Relaxed structures: P-6c2 BaTiSi3O9(11-20) on Cmcm Ta3N5(110)

1 cell of BaTiSi3O9(11-20) on 2 of Ta3N5(110), with [0001] along [001]; the film is strained by +5.0% and −4.7% in the plane and −0.3% along its normal. The learned potential PET-MAD placed the film on the substrate, for up to three pairs of terminations. DFT then relaxed up to 6 Å on each side of the interface, with the rest of the substrate held and the rest of the film rigid, and the same atoms of each slab alone.

The interface (12 Ba, 140 N, 108 O, 36 Si, 84 Ta and 12 Ti atoms), relaxed in r2SCAN+rVV10:
392
Lattice="0 10.272 0 -10.9487 0 0 0 0 60.48" pbc="T T F"
N -10.932 5.902 7.274
N -5.457 5.902 7.274
N -10.927 9.509 7.276
N -5.452 9.509 7.276
N -10.224 2.568 7.578
N -4.75 2.568 7.578
Ta -10.088 7.705 7.81
Ta -4.614 7.705 7.81
Ta -9.582 0.642 7.995
Ta -4.108 0.642 7.995
Ta -9.584 4.5 7.995
Ta -4.11 4.5 7.995
N -8.527 6.398 8.117
N -3.053 6.398 8.117
N -8.522 9.009 8.113
N -3.048 9.009 8.113
N -7.647 1.212 8.477
N -2.172 1.212 8.477
N -7.646 3.927 8.472
N -2.171 3.927 8.472
Ta -6.88 5.758 8.753
Ta -1.405 5.758 8.753
Ta -6.878 9.65 8.755
Ta -1.404 9.65 8.755
Ta -6.304 2.568 9.03
Ta -0.83 2.568 9.03
N -5.789 7.705 9.302
N -0.315 7.705 9.302
N -10.581 0.751 9.564
N -5.107 0.751 9.564
N -10.582 4.384 9.563
N -5.108 4.384 9.563
N -7.035 5.898 10.868
N -1.56 5.898 10.868
N -7.036 9.512 10.868
N -1.561 9.512 10.868
N -6.38 2.568 11.124
N -0.905 2.568 11.124
Ta -5.994 7.702 11.328
Ta -0.519 7.702 11.328
Ta -10.856 0.607 11.556
Ta -5.382 0.607 11.556
Ta -10.857 4.526 11.556
Ta -5.383 4.526 11.556
N -10.029 6.36 11.909
N -4.555 6.36 11.909
N -10.027 9.046 11.909
N -4.553 9.046 11.909
N -9.119 1.224 12.176
N -3.644 1.224 12.176
N -9.119 3.912 12.176
N -3.644 3.912 12.176
Ta -8.289 5.753 12.49
Ta -2.815 5.753 12.49
Ta -8.289 9.655 12.49
Ta -2.815 9.655 12.49
Ta -7.683 2.568 12.719
Ta -2.209 2.568 12.719
N -7.3 7.704 12.864
N -1.825 7.704 12.864
N -6.616 0.757 13.123
N -1.141 0.757 13.123
N -6.616 4.379 13.123
N -1.141 4.379 13.123
N -8.419 5.893 14.512
N -2.945 5.893 14.512
N -8.419 9.515 14.512
N -2.945 9.515 14.512
N -7.735 2.568 14.77
N -2.261 2.568 14.77
Ta -7.351 7.704 14.915
Ta -1.877 7.704 14.915
Ta -6.746 0.617 15.145
Ta -1.271 0.617 15.145
Ta -6.746 4.519 15.145
Ta -1.271 4.519 15.145
N -5.916 6.36 15.458
N -0.442 6.36 15.458
N -5.916 9.048 15.458
N -0.442 9.048 15.458
N -10.489 1.224 15.799
N -5.015 1.224 15.799
N -10.489 3.912 15.799
N -5.015 3.912 15.799
Ta -9.66 5.753 16.113
Ta -4.186 5.753 16.113
Ta -9.66 9.655 16.113
Ta -4.186 9.655 16.113
Ta -9.054 2.568 16.342
Ta -3.58 2.568 16.342
N -8.671 7.704 16.487
N -3.196 7.704 16.487
N -7.987 0.757 16.746
N -2.512 0.757 16.746
N -7.987 4.379 16.746
N -2.512 4.379 16.746
N -9.79 5.893 18.135
N -4.315 5.893 18.135
N -9.79 9.515 18.135
N -4.315 9.515 18.135
N -9.106 2.568 18.394
N -3.631 2.568 18.394
Ta -8.722 7.704 18.539
Ta -3.248 7.704 18.539
Ta -8.116 0.617 18.768
Ta -2.642 0.617 18.768
Ta -8.116 4.519 18.768
Ta -2.642 4.519 18.768
N -7.287 6.36 19.082
N -1.812 6.36 19.082
N -7.287 9.048 19.082
N -1.812 9.048 19.082
N -6.386 1.224 19.422
N -0.912 1.224 19.422
N -6.386 3.912 19.422
N -0.912 3.912 19.422
Ta -5.556 5.753 19.736
Ta -0.082 5.753 19.736
Ta -5.556 9.655 19.736
Ta -0.082 9.655 19.736
Ta -10.425 2.568 19.966
Ta -4.95 2.568 19.966
N -10.041 7.704 20.111
N -4.567 7.704 20.111
N -9.357 0.757 20.369
N -3.883 0.757 20.369
N -9.357 4.379 20.369
N -3.883 4.379 20.369
N -5.686 5.893 21.758
N -0.212 5.893 21.758
N -5.686 9.515 21.758
N -0.212 9.515 21.758
N -10.477 2.568 22.017
N -5.002 2.568 22.017
Ta -10.093 7.704 22.162
Ta -4.619 7.704 22.162
Ta -9.487 0.617 22.391
Ta -4.013 0.617 22.391
Ta -9.487 4.519 22.391
Ta -4.013 4.519 22.391
N -8.658 6.36 22.705
N -3.183 6.36 22.705
N -8.658 9.048 22.705
N -3.183 9.048 22.705
N -7.757 1.224 23.046
N -2.282 1.224 23.046
N -7.757 3.912 23.046
N -2.282 3.912 23.046
Ta -6.927 5.753 23.36
Ta -1.453 5.753 23.36
Ta -6.927 9.655 23.36
Ta -1.453 9.655 23.36
Ta -6.321 2.568 23.589
Ta -0.847 2.568 23.589
N -5.938 7.704 23.734
N -0.463 7.704 23.734
N -10.728 0.757 23.993
N -5.254 0.757 23.993
N -10.728 4.379 23.993
N -5.254 4.379 23.993
N -7.057 5.893 25.382
N -1.583 5.893 25.382
N -7.057 9.515 25.382
N -1.583 9.515 25.382
N -6.373 2.568 25.64
N -0.899 2.568 25.64
Ta -5.989 7.704 25.785
Ta -0.515 7.704 25.785
Ta -10.858 0.617 26.015
Ta -5.384 0.617 26.015
Ta -10.858 4.519 26.015
Ta -5.384 4.519 26.015
N -4.553 6.369 26.312
N -10.039 9.044 26.331
N -4.554 9.046 26.337
N -10.037 6.348 26.381
N -9.137 1.22 26.64
N -3.642 1.234 26.64
N -9.121 3.898 26.622
N -3.644 3.917 26.64
Ta -2.842 9.693 26.932
Ta -8.281 5.711 26.984
Ta -2.841 5.747 26.963
Ta -8.307 9.677 26.975
Ta -7.671 2.586 27.22
Ta -2.2 2.599 27.233
N -1.873 7.708 27.282
N -7.318 7.676 27.357
N -6.647 0.779 27.579
N -1.119 0.859 27.64
N -6.571 4.313 27.667
N -1.154 4.351 27.688
N -8.354 5.735 28.994
N -3.021 5.956 28.957
N -8.39 9.568 28.982
N -2.931 9.588 28.957
N -2.398 2.541 29.334
N -7.86 2.555 29.262
Ta -1.609 7.761 29.25
Ta -7.238 7.606 29.372
N -0.276 9.173 29.379
Ta -6.916 0.629 29.619
Ta -1.267 0.599 29.622
Ta -1.382 4.496 29.733
N -0.439 6.285 29.83
Ta -6.838 4.348 29.854
N -5.834 6.165 29.885
N -5.887 9.012 29.871
N -4.987 1.229 30.031
Ta -4.205 9.692 30.421
Ta -9.579 5.693 30.539
N -10.712 3.858 30.558
Ta -4.017 6.028 30.601
N -8.764 7.657 30.627
Ta -9.61 9.588 30.63
N -10.697 1.121 30.721
Ta -3.707 2.452 30.876
N -2.901 7.813 30.898
Ta -9.132 2.513 31.02
N -8.119 0.801 31.134
N -8.211 4.303 31.231
N -2.943 4.448 31.24
N -5.528 3.64 31.26
N -2.713 0.732 31.446
O -0.321 8.497 31.813
O -6.868 7.617 32.24
Si -1.748 7.925 32.218
O -9.499 6.333 32.415
Si -8.515 7.689 32.516
O -9.041 9.243 32.516
O -4.807 9.348 32.536
O -4.5 6.68 32.596
O -4.439 2.005 32.915
Si -5.53 3.261 32.961
O -1.803 6.465 32.972
Si -5.5 7.918 33.01
O -9.387 2.583 33.093
Ti -3.322 0.286 33.243
O -2.258 9.085 33.248
Ti -3.3 5.505 33.672
Ba -10.791 0.165 33.846
O -6.839 2.734 33.789
O -4.848 4.421 33.905
Ba -10.74 4.912 33.934
O -8.446 7.6 34.211
O -2.188 1.413 34.31
Si -8.357 2.65 34.393
O -2.228 4.101 34.424
O -5.83 7.874 34.604
O -3.438 6.621 35.138
Si -2.056 2.714 35.228
O -8.671 1.293 35.257
O -8.687 4 35.278
Si -7.318 7.785 35.315
O -3.567 9.414 35.312
O -1.208 7.963 35.416
Si -2.817 8.056 35.703
O -0.526 2.705 35.868
O -10.123 6.389 36.076
O -10.039 9.198 36.063
O -7.336 6.43 36.236
O -7.391 9.171 36.176
Si -10.832 7.82 36.365
O -3.1 2.684 36.482
Ti -8.744 0.113 36.837
Ti -8.738 5.248 36.861
Ba -5.067 5.265 36.894
Ba -5.152 0.092 37.029
O -2.983 7.843 37.347
Si -10.82 2.674 37.407
O -7.445 1.333 37.64
O -10.098 1.269 37.736
O -7.408 4.083 37.652
O -10.046 4.053 37.75
O -0.397 7.833 37.905
Si -2.744 2.683 38.101
O -1.151 2.681 38.431
Si -7.361 2.703 38.502
O -8.885 6.443 38.465
O -8.843 9.216 38.464
O -3.409 1.304 38.615
O -3.373 4.078 38.618
Si -1.885 7.837 38.58
O -6.625 7.814 38.653
Si -8.218 7.819 38.981
O -5.872 2.697 39.178
O -4.623 6.404 39.346
O -4.573 9.189 39.332
O -1.969 6.466 39.44
O -1.931 9.217 39.431
Si -5.347 7.812 39.669
O -8.426 2.688 39.764
Ba -10.575 0.121 40.192
Ti -3.315 0.117 40.194
Ba -10.573 5.257 40.196
Ti -3.315 5.253 40.192
O -8.425 7.825 40.625
Si -5.347 2.676 40.72
O -1.971 1.333 40.946
O -4.623 1.269 41.043
O -1.933 4.083 40.959
O -4.572 4.053 41.057
O -5.871 7.833 41.211
Si -8.218 2.683 41.407
O -6.626 2.681 41.738
Si -1.887 2.703 41.808
O -3.41 6.443 41.771
O -3.369 9.216 41.77
O -8.883 1.304 41.922
O -8.847 4.078 41.925
Si -7.36 7.837 41.886
O -1.151 7.814 41.959
Si -2.744 7.819 42.288
O -0.398 2.697 42.485
O -10.047 9.189 42.639
O -10.098 6.404 42.652
O -7.443 6.466 42.746
O -7.406 9.217 42.738
Si -10.821 7.812 42.976
O -2.951 2.688 43.07
Ti -8.789 0.117 43.501
Ba -5.101 0.121 43.498
Ti -8.79 5.253 43.499
Ba -5.099 5.257 43.502
O -2.951 7.825 43.931
Si -10.822 2.676 44.027
O -10.098 1.269 44.349
O -7.445 1.333 44.253
O -7.408 4.083 44.265
O -10.046 4.053 44.363
O -0.397 7.833 44.518
Si -2.744 2.683 44.714
O -1.151 2.681 45.044
Si -7.361 2.703 45.115
O -8.885 6.443 45.078
O -8.843 9.216 45.077
O -3.409 1.304 45.228
O -3.373 4.078 45.231
Si -1.885 7.837 45.193
O -6.625 7.814 45.266
Si -8.218 7.819 45.594
O -5.872 2.697 45.791
O -4.573 9.189 45.945
O -4.623 6.404 45.958
O -1.931 9.217 46.044
O -1.969 6.466 46.053
O -8.481 2.731 46.327
Si -5.343 7.812 46.299
Ba -10.725 5.172 46.597
Ba -10.688 0.175 46.694
Ti -3.33 0.127 46.849
Ti -3.343 5.232 46.849
Si -5.333 2.673 47.345
O -8.486 7.817 47.274
O -1.957 1.337 47.533
O -1.92 4.059 47.568
O -4.652 1.254 47.676
O -4.584 4.055 47.673
O -5.936 7.863 47.837
Si -8.213 2.756 47.932
O -6.665 2.748 48.301
O -3.346 6.422 48.315
O -3.241 9.206 48.329
O -8.869 1.353 48.45
Si -1.888 2.687 48.457
O -8.907 4.133 48.463
Si -7.401 7.821 48.557
O -1.212 7.662 49.033
O -0.376 2.645 49.123
Si -2.909 7.794 49.066
O -7.522 6.442 49.414
O -7.585 9.163 49.473
O -2.976 2.679 49.64
O -10.21 9.337 49.63
Si -10.756 7.877 49.699
Ti -8.72 0.399 49.989
Ti -8.738 5.042 50.063
O -10.006 6.602 50.177
Ba -4.81 5.391 50.339
Ba -4.819 10.194 50.331
O -3.587 7.808 50.491
Si -10.901 2.673 50.715
O -7.298 1.353 50.803
O -9.983 4.016 50.922
O -7.353 4.064 50.881
O -9.926 1.375 50.972
Si -2.897 2.651 51.352
O -1.251 2.681 51.632
Si -7.278 2.68 51.749
O -3.53 1.264 51.774
O -3.613 3.986 51.808
O -6.992 2.641 53.232

The strained slab of P-6c2 BaTiSi3O9(11-20) alone (12 Ba, 108 O, 36 Si and 12 Ti atoms), relaxed in r2SCAN+rVV10:
168
Lattice="0 10.272 0 -10.9487 0 0 0 0 35.84" pbc="T T F"
O -2.536 7.766 6.524
O -9.035 6.538 7.863
Si -2.651 7.634 8.029
O -8.924 9.282 7.971
O -6.682 7.792 8.103
Si -8.335 7.867 8.342
O -4.151 7.098 8.742
O -1.925 6.291 8.815
O -2.256 9.019 8.94
O -4.856 9.598 8.96
Si -5.454 8.085 9.052
O -9.535 2.706 9.28
Ba -10.341 5.255 9.319
Ba -10.408 0.174 9.369
O -4.803 4.309 9.704
Ti -3.202 5.443 9.782
Ti -3.338 10.223 9.77
Si -5.437 2.883 9.951
O -8.449 7.803 10.075
O -4.603 1.605 10.226
O -6.974 2.832 10.175
O -2.031 1.307 10.303
O -2.168 4.016 10.343
Si -8.609 2.724 10.558
O -5.86 7.784 10.617
Si -1.945 2.644 11.22
O -3.402 6.437 11.311
Si -7.378 7.832 11.272
O -3.509 9.23 11.334
O -8.781 1.321 11.373
O -8.837 4.11 11.392
O -1.227 7.89 11.435
Si -2.778 7.865 11.815
O -0.475 2.719 11.914
O -10.137 6.447 12.059
O -10.101 9.246 12.053
O -7.438 6.48 12.191
O -7.42 9.21 12.158
Si -10.839 7.856 12.393
O -3.015 2.682 12.489
Ti -8.822 0.141 12.862
Ti -8.843 5.286 12.866
Ba -5.232 0.141 13.062
Ba -5.238 5.397 13.103
Si -10.836 2.704 13.448
O -3.029 7.842 13.424
O -7.461 1.362 13.682
O -7.424 4.112 13.695
O -10.114 1.298 13.779
O -10.063 4.082 13.793
O -0.413 7.863 13.947
Si -2.76 2.712 14.143
Si -7.377 2.732 14.545
O -1.168 2.71 14.474
O -8.901 6.472 14.508
O -8.859 9.246 14.507
Si -1.902 7.866 14.623
O -3.425 1.333 14.658
O -3.389 4.108 14.661
O -6.641 7.843 14.696
Si -8.235 7.849 15.024
O -5.889 2.727 15.221
O -4.639 6.434 15.388
O -4.589 9.218 15.375
O -1.985 6.495 15.482
O -1.948 9.246 15.474
Si -5.363 7.842 15.712
O -8.442 2.718 15.807
Ti -3.331 0.146 16.237
Ba -10.591 0.151 16.235
Ba -10.59 5.287 16.238
Ti -3.332 5.283 16.235
O -8.442 7.854 16.667
Si -5.364 2.706 16.763
O -1.987 1.362 16.989
O -1.95 4.112 17.001
O -4.64 1.298 17.086
O -4.588 4.082 17.099
O -5.887 7.863 17.254
Si -8.235 2.712 17.45
O -6.642 2.71 17.78
O -3.427 6.472 17.814
O -3.385 9.246 17.813
Si -1.903 2.732 17.851
Si -7.376 7.866 17.929
O -8.899 1.333 17.965
O -8.863 4.108 17.968
O -1.167 7.843 18.002
Si -2.76 7.849 18.331
O -0.414 2.727 18.527
O -10.114 6.434 18.695
O -10.063 9.218 18.681
O -7.459 6.495 18.789
O -7.422 9.246 18.78
Si -10.837 7.842 19.018
O -2.967 2.718 19.113
Ti -8.805 0.146 19.544
Ba -5.117 0.151 19.541
Ti -8.806 5.283 19.542
Ba -5.115 5.287 19.545
O -2.967 7.854 19.974
Si -10.838 2.706 20.069
O -7.461 1.362 20.295
O -7.424 4.112 20.308
O -10.114 1.298 20.392
O -10.063 4.082 20.406
O -0.413 7.863 20.56
Si -2.76 2.712 20.756
O -1.168 2.71 21.087
O -8.901 6.472 21.12
O -8.859 9.246 21.12
Si -7.377 2.732 21.157
Si -1.902 7.866 21.236
O -3.425 1.333 21.271
O -3.389 4.108 21.274
O -6.641 7.843 21.309
Si -8.235 7.849 21.637
O -5.889 2.727 21.834
O -4.639 6.434 22.001
O -4.589 9.218 21.988
O -1.985 6.495 22.095
O -1.948 9.246 22.087
Si -5.359 7.842 22.341
O -8.497 2.76 22.369
Ba -10.741 5.202 22.64
Ba -10.704 0.204 22.737
Ti -3.347 0.156 22.891
Ti -3.359 5.261 22.892
O -8.503 7.847 23.316
Si -5.349 2.703 23.387
O -1.973 1.367 23.575
O -1.937 4.088 23.61
O -4.668 1.283 23.719
O -4.601 4.085 23.716
O -5.952 7.893 23.879
Si -8.23 2.786 23.975
O -6.681 2.778 24.344
O -3.362 6.451 24.358
O -3.258 9.236 24.372
O -8.885 1.382 24.493
Si -1.905 2.716 24.5
O -8.924 4.162 24.505
Si -7.417 7.85 24.6
O -1.228 7.692 25.075
Si -2.925 7.824 25.108
O -0.392 2.674 25.166
O -7.538 6.471 25.457
O -7.601 9.192 25.516
O -2.992 2.709 25.683
Si -10.772 7.906 25.742
O -10.226 9.366 25.673
Ti -8.736 0.429 26.032
Ti -8.754 5.071 26.106
O -10.023 6.632 26.219
Ba -4.826 5.42 26.382
Ba -4.835 10.223 26.374
O -3.603 7.837 26.534
O -7.314 1.382 26.846
Si -10.917 2.703 26.758
O -7.369 4.094 26.924
O -9.942 1.405 27.014
O -10 4.046 26.965
Si -2.913 2.68 27.395
O -1.267 2.71 27.675
O -3.546 1.294 27.817
Si -7.294 2.71 27.791
O -3.63 4.016 27.851
O -7.009 2.67 29.274
